Relaxed surfaces of Pt2BiPb (P-6m2)

Miller indices refer to the conventional cell with roughly a = 4.3 Å, c = 5.5 Å. A slab's termination, or an adsorbate's site, needn't be the most stable one. Unless it was free, the lattice is the bulk crystal's, which may come from another functional.

A (11-20) slab with O added as an adsorbate (4 Bi, 1 O, 4 Pb and 8 Pt atoms), relaxed in RPBE with the first 8 atoms held:
17
Lattice="5.6071 0 0 0 7.7063 0 0 0 21.1338" pbc="T T F"
Pb 2.804 6.245 5.794
Bi 0 1.461 5.873
Pt 1.436 3.786 6.392
Pt 4.171 3.786 6.392
Pt 1.408 0.043 7.885
Pt 4.199 0.043 7.885
Bi 0 5.22 8.269
Pb 2.804 2.534 8.482
Pb 2.804 6.413 10.224
Bi 0 1.314 10.287
Pt 1.397 3.857 10.636
Pt 4.21 3.857 10.636
Pt 1.328 7.672 12.398
Pt 4.279 7.672 12.398
Bi 0 5.258 12.701
Pb 2.804 3.359 13.102
O 2.804 1.069 13.238

A (11-20) slab with O added as an adsorbate (4 Bi, 1 O, 4 Pb and 8 Pt atoms), relaxed in RPBE with the first 8 atoms held:
17
Lattice="5.6071 0 0 0 7.7063 0 0 0 21.1338" pbc="T T F"
Pb 2.804 6.245 5.794
Bi 0 1.461 5.873
Pt 1.436 3.786 6.392
Pt 4.171 3.786 6.392
Pt 1.408 0.043 7.885
Pt 4.199 0.043 7.885
Bi 0 5.22 8.269
Pb 2.804 2.534 8.482
Pb 2.804 6.416 10.188
Bi 0 1.341 10.399
Pt 1.403 3.916 10.693
Pt 4.204 3.916 10.693
Pt 1.363 7.62 12.41
Pt 4.244 7.62 12.41
Pb 2.804 2.502 12.815
Bi 0 5.141 12.786
O 2.804 6.904 13.619

A (11-20) slab with O added as an adsorbate (4 Bi, 1 O, 4 Pb and 8 Pt atoms), relaxed in RPBE with the first 8 atoms held:
17
Lattice="5.6071 0 0 0 7.7063 0 0 0 21.1338" pbc="T T F"
Pb 2.804 6.245 5.794
Bi 0 1.461 5.873
Pt 1.436 3.786 6.392
Pt 4.171 3.786 6.392
Pt 1.408 0.043 7.885
Pt 4.199 0.043 7.885
Bi 0 5.22 8.269
Pb 2.804 2.534 8.482
Pb 2.859 6.468 10.227
Bi 0.026 1.372 10.327
Pt 1.379 3.986 10.581
Pt 4.194 3.883 10.668
Pt 1.409 0.008 12.297
Pt 4.164 0.132 12.297
Bi 0.004 5.282 12.776
Pb 2.659 2.645 12.902
O 1.362 4.133 13.927

A (11-20) slab with O added as an adsorbate (4 Bi, 1 O, 4 Pb and 8 Pt atoms), relaxed in RPBE with the first 8 atoms held:
17
Lattice="5.6071 0 0 0 7.7063 0 0 0 21.1338" pbc="T T F"
Pb 2.804 6.245 5.794
Bi 0 1.461 5.873
Pt 1.436 3.786 6.392
Pt 4.171 3.786 6.392
Pt 1.408 0.043 7.885
Pt 4.199 0.043 7.885
Bi 0 5.22 8.269
Pb 2.804 2.534 8.482
Pb 2.804 6.508 10.254
Bi 0 1.42 10.369
Pt 1.434 3.918 10.652
Pt 4.173 3.918 10.652
Pt 1.41 0.095 12.339
Pt 4.197 0.095 12.339
Bi 0 5.216 12.689
Pb 2.804 2.534 13.054
O 0 3.679 14.006

A (11-20) slab (4 Bi, 4 Pb and 8 Pt atoms), relaxed in RPBE with the first 8 atoms held:
16
Lattice="5.6071 0 0 0 7.7063 0 0 0 21.1338" pbc="T T F"
Pb 2.804 6.245 5.794
Bi 0 1.461 5.873
Pt 1.436 3.786 6.392
Pt 4.171 3.786 6.392
Pt 1.408 0.043 7.885
Pt 4.199 0.043 7.885
Bi 0 5.22 8.269
Pb 2.804 2.534 8.482
Pb 2.804 6.384 10.143
Bi 0 1.375 10.329
Pt 1.4 3.903 10.731
Pt 4.207 3.903 10.731
Pt 1.431 7.657 12.217
Pt 4.176 7.657 12.217
Bi 0 5.334 12.746
Pb 2.804 2.401 12.825

A (11-20) slab with O2H added as an adsorbate (4 Bi, 1 H, 2 O, 4 Pb and 8 Pt atoms), relaxed in RPBE with the first 8 atoms held:
19
Lattice="5.6071 0 0 0 7.7063 0 0 0 21.1338" pbc="T T F"
Pb 2.804 6.245 5.794
Bi 0 1.461 5.873
Pt 1.436 3.786 6.392
Pt 4.171 3.786 6.392
Pt 1.408 0.043 7.885
Pt 4.199 0.043 7.885
Bi 0 5.22 8.269
Pb 2.804 2.534 8.482
Pb 2.82 6.431 10.193
Bi 0.008 1.383 10.352
Pt 1.388 3.94 10.677
Pt 4.172 3.891 10.728
Pt 4.173 0.012 12.283
Pt 1.411 7.687 12.29
Bi 5.585 5.285 12.725
Pb 2.753 2.466 12.909
H 5.586 1.806 14.072
O 0.823 3.546 14.229
O 5.38 2.606 14.619

A (11-20) slab with O2H added as an adsorbate (4 Bi, 1 H, 2 O, 4 Pb and 8 Pt atoms), relaxed in RPBE with the first 8 atoms held:
19
Lattice="5.6071 0 0 0 7.7063 0 0 0 21.1338" pbc="T T F"
Pb 2.804 6.245 5.794
Bi 0 1.461 5.873
Pt 1.436 3.786 6.392
Pt 4.171 3.786 6.392
Pt 1.408 0.043 7.885
Pt 4.199 0.043 7.885
Bi 0 5.22 8.269
Pb 2.804 2.534 8.482
Pb 2.804 6.487 10.209
Bi 0 1.311 10.452
Pt 1.401 3.972 10.696
Pt 4.207 3.972 10.696
Pt 1.422 7.699 12.402
Pt 4.186 7.698 12.403
Bi 0.001 5.253 12.742
Pb 2.804 2.56 12.791
O 2.803 7.135 14.102
O 2.805 5.721 14.659
H 2.798 5.95 15.607
